Relaxed structures: P6/mmm YSi2(10-11) on P63mc AlN(11-20)

5 cells of YSi2(10-11) on 4 of AlN(11-20), with [10-1-2] along [1-100]; the film is strained by +1.1% and −2.2% in the plane and +1.1% along its normal. The learned potential PET-MAD placed the film on the substrate, for up to three pairs of terminations. DFT then relaxed up to 6 Å on each side of the interface, with the rest of the substrate held and the rest of the film rigid, and the same atoms of each slab alone.

The interface (96 Al, 96 N, 50 Si and 25 Y atoms), relaxed in r2SCAN+rVV10:
267
Lattice="0 10.7442 0 -9.9436 -5.3721 0 0 0 44.8" pbc="T T F"
N -9.321 -0.894 7.06
N -4.349 -0.894 7.06
N -6.837 0.897 7.059
N -1.865 0.897 7.059
N -9.321 4.478 7.06
N -4.349 4.478 7.06
N -6.837 6.269 7.059
N -1.865 6.269 7.059
Al -7.559 -0.732 7.227
Al -2.587 -0.732 7.227
Al -5.074 0.734 7.23
Al -0.103 0.734 7.23
Al -7.559 4.64 7.227
Al -2.587 4.64 7.227
Al -5.074 6.106 7.23
Al -0.103 6.106 7.23
Al -7.456 -3.568 8.542
Al -4.971 -1.804 8.541
Al -7.456 1.804 8.542
Al -2.484 1.804 8.542
Al -4.971 3.568 8.541
Al 0.001 3.568 8.541
Al -2.484 7.176 8.542
Al 0.001 8.94 8.541
N -9.352 -3.582 8.579
N -6.867 -1.79 8.577
N -9.352 1.79 8.579
N -4.381 1.79 8.579
N -6.867 3.582 8.577
N -1.895 3.582 8.577
N -4.381 7.162 8.579
N -1.895 8.954 8.577
N -9.366 -0.904 10.134
N -4.394 -0.904 10.134
N -6.881 0.905 10.135
N -1.909 0.905 10.135
N -9.366 4.468 10.134
N -4.394 4.468 10.134
N -6.881 6.277 10.135
N -1.909 6.277 10.135
Al -7.466 -0.89 10.153
Al -2.494 -0.89 10.153
Al -4.981 0.891 10.154
Al -0.009 0.891 10.154
Al -7.466 4.482 10.153
Al -2.494 4.482 10.153
Al -4.981 6.263 10.154
Al -0.009 6.263 10.154
N -9.361 -3.582 11.687
Al -7.466 -3.578 11.689
N -6.876 -1.79 11.686
Al -4.98 -1.793 11.689
N -9.361 1.79 11.687
Al -7.466 1.794 11.689
N -4.389 1.79 11.687
Al -2.494 1.794 11.689
N -6.876 3.582 11.686
Al -4.98 3.579 11.689
N -1.904 3.582 11.686
Al -0.009 3.579 11.689
N -4.389 7.162 11.687
Al -2.494 7.166 11.689
N -1.904 8.954 11.686
Al -0.009 8.951 11.689
N -9.364 -0.895 13.236
Al -7.466 -0.895 13.236
N -4.392 -0.895 13.236
Al -2.494 -0.895 13.236
N -6.878 0.895 13.236
Al -4.98 0.895 13.236
N -1.906 0.895 13.236
Al -0.008 0.895 13.236
N -9.364 4.477 13.236
Al -7.466 4.477 13.236
N -4.392 4.477 13.236
Al -2.494 4.477 13.236
N -6.878 6.267 13.236
Al -4.98 6.267 13.236
N -1.906 6.267 13.236
Al -0.008 6.267 13.236
N -9.364 -3.581 14.786
Al -7.466 -3.581 14.786
N -6.878 -1.791 14.786
Al -4.98 -1.791 14.786
N -9.364 1.791 14.786
Al -7.466 1.791 14.786
N -4.392 1.791 14.786
Al -2.494 1.791 14.786
N -6.878 3.581 14.786
Al -4.98 3.581 14.786
N -1.906 3.581 14.786
Al -0.008 3.581 14.786
N -4.392 7.163 14.786
Al -2.494 7.163 14.786
N -1.906 8.954 14.786
Al -0.008 8.954 14.786
N -9.364 -0.895 16.337
Al -7.466 -0.895 16.337
N -4.392 -0.895 16.337
Al -2.494 -0.895 16.337
N -6.878 0.895 16.337
Al -4.98 0.895 16.337
N -1.906 0.895 16.337
Al -0.008 0.895 16.337
N -9.364 4.477 16.337
Al -7.466 4.477 16.337
N -4.392 4.477 16.337
Al -2.494 4.477 16.337
N -6.878 6.267 16.337
Al -4.98 6.267 16.337
N -1.906 6.267 16.337
Al -0.008 6.267 16.337
N -9.364 -3.581 17.888
Al -7.466 -3.581 17.888
N -6.878 -1.791 17.888
Al -4.98 -1.791 17.888
N -9.364 1.791 17.888
Al -7.466 1.791 17.888
N -4.392 1.791 17.888
Al -2.494 1.791 17.888
N -6.878 3.581 17.888
Al -4.98 3.581 17.888
N -1.906 3.581 17.888
Al -0.008 3.581 17.888
N -4.392 7.163 17.888
Al -2.494 7.163 17.888
N -1.906 8.954 17.888
Al -0.008 8.954 17.888
N -9.361 -0.895 19.449
Al -7.464 -0.894 19.442
N -4.391 -0.899 19.446
Al -2.493 -0.898 19.44
N -6.875 0.894 19.431
Al -4.978 0.894 19.439
N -1.907 0.894 19.437
Al -0.011 0.9 19.449
N -9.369 4.477 19.445
Al -7.474 4.484 19.424
N -4.39 4.478 19.432
Al -2.493 4.481 19.432
N -6.886 6.275 19.447
Al -4.984 6.268 19.441
N -1.901 6.268 19.439
Al -0.003 6.271 19.457
N -9.382 -3.574 21.009
Al -7.486 -3.56 20.996
N -6.876 -1.781 21.003
Al -4.973 -1.802 20.998
N -9.35 1.787 21.017
Al -7.462 1.795 20.972
N -4.389 1.79 20.987
Al -2.497 1.8 20.978
N -6.877 3.589 20.963
Al -4.98 3.582 20.98
N -1.907 3.593 20.986
Al -0.012 3.595 21.009
N -4.391 7.153 20.986
Al -2.489 7.154 20.991
N -1.901 8.94 20.99
Al -0.005 8.947 21.006
Al -2.478 -0.911 22.529
N -6.84 0.875 22.498
N -1.92 0.862 22.512
Al -7.486 4.526 22.465
N -4.401 4.504 22.513
Al -2.524 4.512 22.512
N -1.838 6.269 22.543
N -9.353 -0.886 22.583
Al -7.467 -0.892 22.555
N -4.367 -0.905 22.562
Al -9.88 0.927 22.647
Al -4.959 0.88 22.553
Al -0.029 0.905 22.589
N -9.374 4.489 22.554
N -6.916 6.316 22.563
Al -5.005 6.28 22.571
Al -2.575 1.711 24.018
Al -7.349 1.827 23.999
N -1.996 3.505 23.971
N -6.83 3.648 23.979
N -4.319 7.16 24.019
Al -2.502 7.171 24.02
Al -7.61 -3.605 24.15
N -9.475 -3.542 24.138
Al -4.931 -1.899 24.059
N -6.838 -1.787 24.115
N -4.436 1.797 24.081
Al -4.948 3.604 24.068
Al -0.097 3.586 24.077
N -1.837 8.97 24.107
N -9.184 1.823 24.152
Al -9.827 3.562 24.183
Si -7.661 4.56 25.328
Si -6.693 -0.76 25.624
Si -2.332 -0.956 25.667
Si -2.306 3.575 25.758
Y -4.429 1.41 26.438
Si -4.37 4.474 26.354
Si -0.331 4.532 26.412
Y -0.243 1.315 26.459
Si -4.513 -1.511 26.653
Y -8.613 1.426 26.67
Y -6.205 6.671 26.926
Y -2.484 6.628 27.016
Si -8.215 -1.766 27.148
Si -0.553 9.08 27.146
Si -6.503 3.644 27.158
Si -2.402 2.104 28.675
Si -6.414 1.984 28.815
Si -8.374 -3.402 28.868
Si -4.379 7.612 28.924
Si -0.473 7.551 28.96
Y -6.369 -1.002 29.411
Y -2.433 -0.964 29.449
Y -8.416 4.349 29.398
Y -4.473 4.338 29.414
Y -0.358 4.341 29.41
Si -8.421 1.299 29.801
Si -4.372 1.309 29.792
Si -0.464 1.291 29.79
Si -2.443 6.6 29.824
Si -6.341 6.696 29.852
Si -8.367 -0.29 31.572
Si -4.389 -0.291 31.572
Si -6.378 5.082 31.572
Si -2.401 5.082 31.572
Si -0.412 10.454 31.572
Y -8.367 -3.379 32.027
Y -6.379 1.993 32.027
Y -2.401 1.993 32.027
Y -4.39 7.365 32.027
Y -0.412 7.365 32.027
Si -6.378 -1.095 32.482
Si -2.401 -1.095 32.482
Si -8.367 4.277 32.482
Si -4.389 4.277 32.482
Si -0.412 4.277 32.482
Si -6.376 -2.708 34.209
Si -8.365 2.664 34.209
Si -4.387 2.664 34.209
Si -0.41 2.664 34.209
Si -2.398 8.036 34.209
Y -8.366 -0.433 34.673
Y -4.388 -0.433 34.673
Y -6.377 4.94 34.673
Y -2.4 4.94 34.673
Y -0.411 10.312 34.673
Si -8.367 -3.591 35.076
Si -6.378 1.781 35.076
Si -2.401 1.781 35.076
Si -4.39 7.153 35.076
Si -0.412 7.153 35.076
Y -6.383 -2.627 37.129
Si -6.376 0.486 37.086
Si -2.398 0.486 37.086
Y -8.372 2.745 37.129
Y -4.394 2.745 37.129
Y -0.417 2.745 37.129
Si -8.365 5.858 37.086
Si -4.387 5.858 37.086
Si -0.41 5.858 37.086
Y -2.405 8.117 37.129
Si -8.367 -0.518 37.857
Si -4.389 -0.518 37.857
Si -6.378 4.854 37.857
Si -2.401 4.854 37.857
Si -0.412 10.226 37.857

The strained slab of P6/mmm YSi2(10-11) alone (50 Si and 25 Y atoms), relaxed in r2SCAN+rVV10:
75
Lattice="0 10.7442 0 -9.9436 -5.3721 0 0 0 25.6" pbc="T T F"
Si -6.42 -0.861 6.969
Si -2.443 -0.861 6.969
Si -8.409 4.511 6.969
Si -4.432 4.511 6.969
Si -0.454 4.511 6.969
Si -8.406 -1.876 7.697
Si -4.428 -1.876 7.697
Y -8.414 1.273 7.677
Y -4.437 1.273 7.677
Y -0.46 1.272 7.677
Si -6.417 3.496 7.697
Si -2.44 3.496 7.697
Y -6.426 6.645 7.677
Y -2.448 6.645 7.677
Si -0.451 8.868 7.697
Si -8.395 -3.169 9.731
Si -6.406 2.203 9.731
Si -2.429 2.203 9.731
Si -4.418 7.575 9.731
Si -0.44 7.575 9.731
Y -6.41 -0.964 10.17
Y -2.432 -0.964 10.17
Y -8.398 4.408 10.17
Y -4.421 4.408 10.17
Y -0.443 4.408 10.17
Si -8.392 1.301 10.578
Si -4.414 1.301 10.578
Si -0.437 1.301 10.578
Si -6.403 6.673 10.578
Si -2.426 6.673 10.578
Si -8.38 -0.252 12.349
Si -4.402 -0.252 12.349
Si -6.391 5.12 12.349
Si -2.413 5.12 12.349
Si -0.425 10.492 12.349
Y -8.38 -3.341 12.804
Y -6.391 2.031 12.804
Y -2.414 2.032 12.804
Y -4.403 7.404 12.804
Y -0.425 7.404 12.804
Si -6.391 -1.057 13.259
Si -2.414 -1.057 13.259
Si -8.38 4.315 13.259
Si -4.402 4.315 13.259
Si -0.425 4.315 13.259
Si -6.389 -2.67 14.986
Si -8.378 2.702 14.986
Si -4.4 2.702 14.986
Si -0.423 2.702 14.986
Si -2.411 8.075 14.986
Y -8.379 -0.394 15.45
Y -4.401 -0.394 15.45
Y -6.39 4.978 15.45
Y -2.413 4.978 15.45
Y -0.424 10.35 15.45
Si -8.38 -3.553 15.853
Si -6.391 1.819 15.853
Si -2.414 1.819 15.853
Si -4.402 7.191 15.853
Si -0.425 7.191 15.853
Y -6.396 -2.588 17.906
Si -6.389 0.524 17.863
Si -2.411 0.524 17.863
Y -8.385 2.784 17.906
Y -4.407 2.784 17.906
Y -0.43 2.784 17.906
Si -8.378 5.896 17.863
Si -4.4 5.896 17.863
Si -0.423 5.896 17.863
Y -2.418 8.156 17.906
Si -8.38 -0.48 18.634
Si -4.402 -0.48 18.634
Si -6.391 4.892 18.634
Si -2.414 4.892 18.634
Si -0.425 10.264 18.634
